Relaxed structures from a DFT study of C on Ga's site at the As core of the 30° Shockley partial in GaAs (F-43m)

They can include metastable forms and reference structures, such as a clean host or a free molecule. Learned potentials proposed many of the starting structures, and made any amorphous part.

The defect in the dipole's cell (As288CGa287, charge +1), relaxed in r2SCAN:
576
Lattice="21.4436 -19.6645 0.9696 20.3312 19.6645 -0.8532 0 0 16.0337" pbc="T T T"
As 12.494 9.384 -0.354
Ga 28.723 10.224 -0.284
As 17.198 6.135 -0.183
As 24.154 6.122 -0.152
Ga 26.46 6.936 -0.205
As 19.493 9.396 -0.162
As 26.428 9.389 -0.208
Ga 14.828 10.204 -0.229
Ga 21.811 10.209 -0.155
As 14.856 12.666 -0.203
Ga 17.281 3.692 -0.119
Ga 24.222 3.669 -0.099
Ga 19.522 6.945 -0.149
As 21.813 12.664 -0.119
Ga 17.188 13.483 -0.13
Ga 24.124 13.479 -0.146
As 24.152 15.935 -0.068
As 17.256 15.94 -0.043
Ga 19.587 16.776 -0.016
Ga 15.164 0.453 0.121
Ga 26.861 -2.862 0.234
Ga 12.949 -2.87 0.34
As 29.297 -6.947 0.402
As 31.644 -3.591 0.395
As 12.826 -0.344 0.366
Ga 10.726 -6.312 0.474
Ga 31.625 -6.073 0.496
As 10.751 -3.895 0.483
As 8.392 -7.003 0.598
Ga 6.118 -2.91 0.724
Ga 34.002 -2.81 0.862
As 6.233 -0.439 0.9
Ga 3.966 0.438 0.998
As 41.232 -0.424 1.104
Ga 38.939 0.413 1.162
As 4.23 2.886 1.21
As 34.165 -0.368 1.281
Ga 6.578 3.7 1.264
As 6.638 6.15 1.37
Ga 34.489 3.746 1.506
As 34.525 6.19 1.536
Ga 8.99 6.908 1.56
Ga 11.33 10.245 1.619
As 11.483 2.445 1.73
As 32.19 2.993 1.675
As 13.655 6.051 1.726
Ga 29.909 6.992 1.672
As 29.891 9.434 1.695
As 9.828 -0.483 1.76
Ga 13.751 3.573 1.818
Ga 27.681 3.675 1.849
As 27.622 6.132 1.79
Ga 15.996 6.905 1.806
As 15.988 9.37 1.786
As 22.973 9.398 1.844
Ga 18.319 10.197 1.839
Ga 25.284 10.216 1.806
As 25.287 12.675 1.838
As 18.443 2.862 1.91
As 25.383 2.853 1.909
Ga 20.758 3.677 1.92
As 20.687 6.128 1.862
Ga 23.002 6.943 1.853
As 18.337 12.658 1.876
Ga 20.659 13.482 1.895
As 23.213 -0.421 2.045
As 30.042 -0.413 1.953
C 11.703 0.345 1.965
Ga 25.517 0.399 2.007
As 20.714 15.94 1.98
Ga 23.03 16.773 1.963
As 16.296 -0.418 2.103
Ga 18.595 0.417 2.063
As 18.732 -16.787 2.21
Ga 21.043 -15.955 2.178
As 21.041 -3.685 2.186
Ga 16.419 -2.873 2.209
Ga 23.355 -2.871 2.189
As 21.104 -13.5 2.252
Ga 16.495 -12.666 2.312
Ga 23.423 -12.682 2.262
As 16.498 -10.214 2.333
As 23.447 -10.226 2.289
Ga 18.808 -9.404 2.29
Ga 25.772 -9.414 2.332
As 18.787 -6.951 2.271
As 25.766 -6.958 2.305
Ga 14.157 -6.173 2.348
Ga 21.1 -6.138 2.255
As 14.128 -3.715 2.292
As 28.052 -3.685 2.283
Ga 30.373 -2.826 2.32
Ga 28.094 -6.142 2.377
Ga 9.628 -2.947 2.419
Ga 32.17 0.651 2.377
As 30.456 -10.278 2.485
Ga 11.875 -9.446 2.467
As 11.861 -7 2.496
As 32.795 -6.943 2.536
Ga 7.262 -6.166 2.618
As 7.303 -3.7 2.672
Ga 35.137 -6.154 2.758
As 35.193 -3.696 2.844
Ga 7.551 0.469 2.794
Ga 37.549 -2.891 2.939
As 2.847 -0.425 2.981
Ga 0.558 0.423 3.037
As 37.795 -0.437 3.149
Ga 35.51 0.365 3.246
As 7.8 2.862 3.27
As 35.618 2.856 3.461
Ga 10.202 3.478 3.602
As 10.191 5.992 3.563
Ga 33.378 6.987 3.561
As 12.496 9.387 3.647
Ga 31.084 3.844 3.69
As 31.05 6.26 3.68
Ga 12.493 6.912 3.697
Ga 28.737 10.223 3.718
As 12.569 -0.329 3.846
As 28.841 2.858 3.842
As 17.192 6.126 3.827
Ga 26.467 6.947 3.8
As 19.493 9.394 3.845
As 26.434 9.4 3.799
Ga 14.827 10.211 3.776
As 14.848 12.674 3.805
As 14.951 2.863 3.862
As 21.92 2.854 3.934
Ga 17.28 3.679 3.899
Ga 24.224 3.669 3.908
As 24.162 6.124 3.855
Ga 19.517 6.941 3.858
Ga 21.812 10.211 3.851
As 21.822 12.669 3.885
Ga 17.18 13.484 3.882
Ga 24.136 13.49 3.857
As 24.192 15.951 3.931
Ga 14.997 0.43 3.993
Ga 22.06 0.404 4.042
Ga 28.912 0.376 3.978
As 17.237 15.941 3.975
Ga 19.565 16.775 3.997
As 19.762 -0.417 4.061
As 26.624 -0.426 4.056
As 22.187 -16.78 4.175
Ga 17.578 -15.961 4.232
Ga 24.513 -15.949 4.189
As 17.576 -3.688 4.214
As 24.528 -3.693 4.218
Ga 19.88 -2.869 4.18
Ga 12.9 -2.841 4.208
As 17.637 -13.501 4.3
As 24.582 -13.495 4.27
Ga 19.947 -12.681 4.265
Ga 26.912 -12.683 4.333
As 19.962 -10.224 4.292
Ga 22.278 -9.409 4.29
As 15.327 -6.96 4.339
As 22.263 -6.955 4.27
Ga 17.631 -6.141 4.276
Ga 24.584 -6.146 4.294
Ga 26.849 -2.871 4.252
As 13.049 -10.24 4.439
As 26.95 -10.224 4.351
Ga 15.347 -9.411 4.352
As 29.301 -6.945 4.408
As 31.661 -3.589 4.4
Ga 29.289 -9.42 4.459
Ga 10.673 -6.15 4.488
Ga 31.631 -6.073 4.501
As 10.635 -3.662 4.512
As 8.386 -6.989 4.606
Ga 6.178 -2.888 4.721
As 6.432 -0.426 4.827
Ga 34.042 -2.848 4.855
Ga 4.092 0.423 4.943
Ga 32.255 0.646 4.862
As 41.161 -0.424 5.13
Ga 38.87 0.417 5.204
As 4.25 2.877 5.207
As 34.381 -0.433 5.276
Ga 6.59 3.69 5.28
As 6.648 6.143 5.365
Ga 34.511 3.751 5.486
As 34.534 6.194 5.545
Ga 9.003 6.886 5.537
As 32.229 2.973 5.639
Ga 11.331 10.245 5.622
As 11.387 2.804 5.727
As 13.681 6.115 5.736
Ga 29.903 7.004 5.71
As 29.889 9.443 5.714
Ga 13.734 3.659 5.825
Ga 27.672 3.68 5.828
As 27.618 6.137 5.799
Ga 16.015 6.938 5.816
As 16.001 9.394 5.791
Ga 18.329 10.208 5.846
Ga 25.27 10.194 5.815
As 30.241 -0.355 5.948
As 18.441 2.858 5.92
As 25.376 2.852 5.92
Ga 20.755 3.67 5.928
As 20.682 6.121 5.868
Ga 22.995 6.932 5.858
As 22.96 9.385 5.851
As 25.256 12.645 5.851
As 18.346 12.664 5.879
Ga 20.667 13.487 5.897
As 16.229 -0.415 6.004
Ga 18.548 0.409 6.011
Ga 25.481 0.398 6.047
As 20.723 15.944 5.975
Ga 23.038 16.782 5.953
As 23.187 -0.424 6.074
Ga 11.552 0.396 6.15
As 18.716 -16.783 6.223
Ga 21.031 -15.952 6.19
As 14.089 -3.657 6.23
As 21.035 -3.685 6.203
Ga 16.393 -2.863 6.192
Ga 23.348 -2.874 6.203
As 21.099 -13.496 6.263
Ga 16.501 -12.663 6.32
Ga 23.418 -12.674 6.273
As 16.5 -10.211 6.349
As 23.447 -10.219 6.298
Ga 18.809 -9.401 6.302
Ga 25.774 -9.406 6.343
As 18.783 -6.948 6.287
As 25.774 -6.948 6.314
Ga 14.145 -6.13 6.321
Ga 21.096 -6.138 6.268
As 28.075 -3.666 6.288
Ga 30.402 -2.789 6.319
Ga 11.876 -9.445 6.441
As 11.863 -7 6.437
Ga 28.106 -6.128 6.383
As 30.462 -10.292 6.478
As 32.792 -6.943 6.544
Ga 7.224 -6.216 6.635
Ga 9.509 -3.006 6.632
As 7.218 -3.775 6.715
Ga 35.132 -6.152 6.776
As 35.178 -3.693 6.879
As 2.879 -0.415 6.921
Ga 37.53 -2.879 6.959
Ga 0.585 0.422 6.995
Ga 7.328 0.443 6.965
As 9.49 -0.612 7.239
As 37.712 -0.419 7.204
Ga 35.415 0.443 7.336
As 7.753 2.857 7.298
As 35.601 2.902 7.482
Ga 10.137 3.61 7.644
As 10.159 6.081 7.607
Ga 33.37 6.995 7.568
Ga 31.086 3.726 7.676
As 31.069 6.18 7.678
Ga 12.493 6.936 7.711
As 12.498 9.406 7.657
Ga 28.721 10.22 7.73
As 28.814 2.881 7.84
As 17.199 6.135 7.835
Ga 26.457 6.932 7.811
As 26.425 9.385 7.808
Ga 14.834 10.216 7.785
As 14.859 12.676 7.812
Ga 28.997 0.435 7.914
As 21.911 2.85 7.946
As 14.949 2.856 7.854
Ga 17.263 3.687 7.9
Ga 24.219 3.666 7.919
As 24.151 6.118 7.865
Ga 19.521 6.943 7.866
As 19.491 9.395 7.854
Ga 21.808 10.206 7.86
As 21.807 12.661 7.896
Ga 17.192 13.489 7.886
Ga 24.115 13.475 7.868
As 24.137 15.93 7.945
As 26.694 -0.415 8.035
Ga 15.188 0.415 8.04
As 17.257 15.944 7.972
Ga 19.587 16.779 8
As 12.938 -0.453 8.057
As 19.688 -0.413 8.06
Ga 22.003 0.397 8.051
As 22.193 -16.782 8.174
Ga 17.578 -15.954 8.25
Ga 24.518 -15.951 8.187
As 17.543 -3.675 8.215
As 24.536 -3.685 8.226
Ga 19.852 -2.862 8.186
As 17.635 -13.494 8.314
As 24.588 -13.497 8.269
Ga 19.946 -12.677 8.278
Ga 26.921 -12.69 8.336
As 19.964 -10.22 8.303
Ga 22.281 -9.406 8.301
As 22.267 -6.95 8.28
As 15.296 -6.933 8.337
Ga 17.609 -6.13 8.283
Ga 24.589 -6.139 8.302
Ga 12.975 -2.909 8.276
Ga 26.86 -2.864 8.253
As 13.025 -10.217 8.447
As 26.952 -10.23 8.356
Ga 15.328 -9.394 8.354
As 29.3 -6.951 8.413
As 31.646 -3.591 8.411
Ga 29.291 -9.428 8.457
Ga 10.723 -6.306 8.485
Ga 31.626 -6.073 8.51
As 10.753 -3.895 8.489
As 8.389 -7.009 8.612
Ga 6.096 -2.902 8.74
Ga 34.004 -2.81 8.878
As 6.135 -0.428 8.894
Ga 3.899 0.446 8.995
As 41.233 -0.422 9.122
Ga 38.94 0.413 9.18
As 4.217 2.888 9.225
As 34.169 -0.367 9.299
Ga 6.573 3.694 9.289
As 6.636 6.148 9.388
Ga 34.49 3.748 9.524
As 34.525 6.193 9.554
Ga 8.98 6.934 9.572
Ga 11.332 10.254 9.635
As 11.432 2.815 9.694
As 32.191 2.994 9.692
As 13.694 6.136 9.739
Ga 29.907 6.993 9.689
As 29.889 9.434 9.711
As 9.579 -0.618 9.768
Ga 13.746 3.685 9.814
As 27.621 6.131 9.807
Ga 16.023 6.952 9.823
As 16.005 9.405 9.803
Ga 25.272 10.199 9.821
As 18.43 2.859 9.926
As 25.38 2.851 9.927
Ga 20.745 3.672 9.936
Ga 27.679 3.673 9.867
As 20.681 6.123 9.879
Ga 22.995 6.934 9.87
As 22.963 9.387 9.86
Ga 18.331 10.215 9.857
As 18.344 12.671 9.893
As 25.263 12.651 9.853
Ga 20.663 13.488 9.912
As 30.045 -0.413 9.97
Ga 11.76 0.401 10.046
Ga 25.503 0.397 10.024
As 20.714 15.944 9.997
Ga 23.028 16.775 9.98
As 16.252 -0.411 10.111
As 23.192 -0.42 10.063
Ga 18.556 0.411 10.074
As 18.731 -16.787 10.226
Ga 21.041 -15.955 10.194
As 21.027 -3.679 10.203
Ga 16.398 -2.861 10.224
Ga 23.344 -2.87 10.206
As 21.106 -13.5 10.269
Ga 16.492 -12.655 10.33
Ga 23.425 -12.682 10.28
As 23.449 -10.226 10.306
Ga 18.803 -9.396 10.308
Ga 25.775 -9.414 10.35
As 25.767 -6.959 10.322
As 18.776 -6.941 10.289
Ga 21.091 -6.133 10.273
As 14.103 -3.687 10.307
As 28.054 -3.69 10.3
Ga 30.375 -2.828 10.337
As 16.49 -10.197 10.353
Ga 14.146 -6.144 10.362
Ga 28.098 -6.148 10.393
Ga 9.552 -3.007 10.419
Ga 32.173 0.652 10.393
As 30.453 -10.26 10.501
Ga 11.872 -9.439 10.484
As 11.856 -6.993 10.511
As 32.797 -6.936 10.553
Ga 7.232 -6.204 10.631
As 7.252 -3.758 10.685
Ga 35.14 -6.15 10.775
Ga 7.5 0.416 10.77
As 35.196 -3.693 10.861
Ga 37.553 -2.889 10.957
As 2.841 -0.425 11.007
Ga 0.555 0.422 11.062
As 37.801 -0.436 11.17
Ga 35.514 0.365 11.265
As 7.795 2.829 11.275
As 35.619 2.856 11.478
Ga 10.162 3.595 11.61
As 10.168 6.072 11.609
Ga 33.377 6.992 11.579
Ga 31.084 3.845 11.707
As 31.049 6.262 11.697
Ga 12.497 6.936 11.716
As 12.498 9.407 11.668
Ga 28.736 10.221 11.736
As 17.194 6.13 11.843
Ga 26.465 6.944 11.817
As 26.432 9.397 11.815
Ga 14.832 10.223 11.795
As 14.851 12.684 11.825
As 14.929 2.86 11.86
As 21.914 2.852 11.949
As 28.841 2.858 11.858
Ga 17.256 3.679 11.91
Ga 24.22 3.667 11.925
As 24.159 6.122 11.872
Ga 19.517 6.941 11.876
As 19.494 9.395 11.862
Ga 21.812 10.21 11.869
As 21.821 12.667 11.904
Ga 17.184 13.49 11.901
Ga 24.134 13.486 11.876
As 24.188 15.946 11.95
Ga 28.91 0.376 11.992
As 17.241 15.946 11.995
Ga 19.57 16.777 12.018
As 19.724 -0.412 12.088
As 26.622 -0.428 12.068
Ga 15.052 0.419 12.096
Ga 22.033 0.401 12.062
As 22.184 -16.781 12.193
Ga 17.578 -15.96 12.248
Ga 24.509 -15.949 12.204
As 17.558 -3.676 12.234
As 24.525 -3.693 12.232
Ga 19.864 -2.863 12.201
As 12.735 -0.427 12.21
As 17.637 -13.498 12.314
As 24.584 -13.496 12.288
Ga 19.947 -12.68 12.281
As 19.961 -10.222 12.307
Ga 22.278 -9.409 12.305
As 22.261 -6.954 12.284
Ga 17.618 -6.13 12.297
Ga 24.583 -6.145 12.31
Ga 12.934 -2.872 12.308
Ga 26.847 -2.873 12.266
Ga 26.914 -12.683 12.351
As 26.951 -10.224 12.37
Ga 15.338 -9.389 12.374
As 15.308 -6.93 12.367
As 29.303 -6.946 12.429
As 31.662 -3.59 12.418
As 13.045 -10.234 12.456
Ga 29.289 -9.421 12.484
Ga 10.666 -6.139 12.502
Ga 31.632 -6.073 12.52
As 10.636 -3.654 12.513
As 8.383 -6.993 12.62
Ga 6.173 -2.904 12.738
As 6.439 -0.443 12.848
Ga 34.044 -2.848 12.873
Ga 32.256 0.646 12.878
Ga 4.107 0.415 12.967
As 41.172 -0.423 13.161
Ga 38.878 0.416 13.228
As 4.249 2.872 13.221
As 34.381 -0.434 13.293
Ga 6.59 3.68 13.267
As 6.647 6.134 13.386
Ga 34.511 3.752 13.502
As 34.533 6.194 13.561
Ga 8.993 6.895 13.588
Ga 11.331 10.244 13.649
As 11.398 2.797 13.713
As 32.229 2.973 13.655
Ga 29.903 7.005 13.727
As 29.889 9.445 13.733
Ga 13.731 3.667 13.825
Ga 27.672 3.68 13.844
As 13.682 6.121 13.752
As 27.618 6.138 13.816
Ga 16.017 6.942 13.83
As 16.002 9.397 13.809
Ga 25.273 10.198 13.832
As 18.437 2.859 13.93
As 25.376 2.852 13.935
Ga 20.752 3.67 13.943
As 20.682 6.122 13.887
Ga 22.997 6.934 13.876
As 22.963 9.387 13.869
Ga 18.33 10.211 13.864
As 18.349 12.666 13.898
As 25.263 12.651 13.868
Ga 20.67 13.488 13.917
As 30.24 -0.356 13.962
As 20.729 15.945 13.996
Ga 23.047 16.781 13.975
As 16.224 -0.411 14.114
As 23.185 -0.424 14.085
Ga 18.546 0.411 14.076
Ga 25.479 0.398 14.059
As 18.718 -16.784 14.24
Ga 21.033 -15.954 14.208
As 21.034 -3.685 14.215
Ga 16.396 -2.86 14.231
Ga 23.348 -2.874 14.217
As 21.1 -13.498 14.279
Ga 16.501 -12.662 14.334
Ga 23.419 -12.675 14.29
As 23.448 -10.22 14.314
Ga 18.809 -9.401 14.317
As 18.782 -6.948 14.299
As 25.774 -6.948 14.33
Ga 21.096 -6.138 14.283
As 28.075 -3.665 14.304
As 14.087 -3.644 14.33
Ga 30.402 -2.789 14.335
Ga 11.631 0.421 14.295
As 16.5 -10.21 14.361
Ga 25.774 -9.406 14.36
Ga 14.14 -6.12 14.381
Ga 28.105 -6.128 14.402
As 30.458 -10.286 14.518
Ga 11.875 -9.44 14.46
As 11.858 -6.993 14.455
As 32.792 -6.944 14.567
Ga 7.234 -6.21 14.65
Ga 9.538 -2.998 14.643
As 7.239 -3.764 14.73
Ga 35.132 -6.152 14.797
As 35.178 -3.693 14.898
Ga 37.53 -2.879 14.978
As 2.916 -0.418 14.959
Ga 0.611 0.419 15.026
Ga 7.377 0.433 14.977
As 37.711 -0.419 15.222
As 9.568 -0.587 15.269
As 7.745 2.846 15.304
Ga 35.413 0.443 15.353
As 35.601 2.902 15.498
Ga 10.136 3.508 15.646
Ga 33.37 6.993 15.584
Ga 31.086 3.725 15.692
As 10.168 6.012 15.651
As 31.069 6.179 15.694
Ga 12.486 6.907 15.734
Ga 28.998 0.436 15.928
As 14.962 2.871 15.862
As 28.814 2.881 15.856
As 26.696 -0.414 16.047
As 21.916 2.851 15.96
As 19.719 -0.416 16.09
Ga 22.024 0.4 16.073
As 22.199 -16.783 16.193
Ga 24.525 -15.955 16.203
As 17.56 -3.684 16.236
As 24.538 -3.685 16.24
Ga 19.866 -2.867 16.207
Ga 17.579 -15.956 16.265
As 17.636 -13.497 16.326
As 24.587 -13.501 16.288
Ga 19.946 -12.679 16.292
As 19.966 -10.223 16.316
Ga 22.282 -9.407 16.316
As 22.269 -6.952 16.293
Ga 17.618 -6.139 16.303
Ga 24.59 -6.14 16.317
Ga 26.918 -12.693 16.351
As 26.951 -10.231 16.375
Ga 15.334 -9.409 16.373
As 15.309 -6.953 16.362
As 13.026 -10.219 16.463
Ga 29.287 -9.422 16.487
